Relaxed point defects in KAgSe (P63/mmc)

Each is one defect in a periodic cell, named by the atoms that it adds and removes. Nearby atoms may have rearranged, and its site needn't be the most stable one. Unless it was free, the lattice is the bulk crystal's, which may come from another functional.

One K vacancy (Ag20K19Se20), relaxed in r2SCAN:
59
Lattice="11.3475 -3.9309 0 6.8085 3.9309 -9.1716 18.156 15.7236 -9.1716" pbc="T T T"
Se 31.803 13.13 -16.093
Ag 29.514 14.43 -16.085
Ag 34.121 14.465 -16.104
Ag 24.969 14.395 -16.039
Se 24.96 16.994 -15.961
K 20.422 11.806 -13.758
K 24.984 11.795 -13.76
K 29.511 11.8 -13.771
K 22.687 15.753 -13.753
Se 27.203 10.463 -11.559
Se 20.468 14.392 -11.559
Se 20.424 6.565 -11.456
Ag 20.409 9.19 -11.454
Ag 24.953 9.155 -11.478
Se 22.691 10.483 -11.464
Ag 22.739 13.104 -11.475
Ag 22.678 5.21 -11.443
Se 24.95 6.538 -11.44
Se 15.873 6.562 -11.436
Ag 15.899 9.189 -11.446
Se 18.152 10.524 -11.445
Ag 27.323 13.053 -11.421
Ag 18.163 13.195 -11.428
Se 25.01 14.398 -11.441
K 11.281 3.924 -9.165
K 15.917 3.864 -9.166
K 20.384 3.865 -9.169
K 13.618 7.858 -9.164
K 18.156 7.862 -9.172
K 22.694 7.866 -9.179
K 25.031 11.8 -9.178
K 15.928 11.858 -9.175
K 20.395 11.86 -9.177
Se 11.302 1.326 -6.902
Ag 18.149 2.528 -6.915
Ag 13.573 2.619 -6.868
Ag 8.989 2.67 -6.922
Se 13.621 5.241 -6.88
Se 18.16 5.2 -6.898
Ag 15.903 6.533 -6.889
Ag 20.413 6.535 -6.897
Ag 11.359 6.569 -6.865
Se 11.362 9.186 -6.904
Se 15.888 9.159 -6.887
Se 20.439 9.161 -6.908
Ag 13.634 10.514 -6.9
Se 15.844 1.331 -6.784
Se 9.109 5.261 -6.784
K 9.078 0 -4.586
K 13.625 -0.029 -4.59
K 6.801 3.924 -4.572
K 11.328 3.929 -4.583
K 15.89 3.918 -4.586
K 9.078 7.862 -4.586
Se 11.352 -1.27 -2.383
Ag 6.798 1.293 -2.259
Ag 11.343 1.329 -2.304
Se 4.51 2.593 -2.25
Ag 2.191 1.259 -2.24
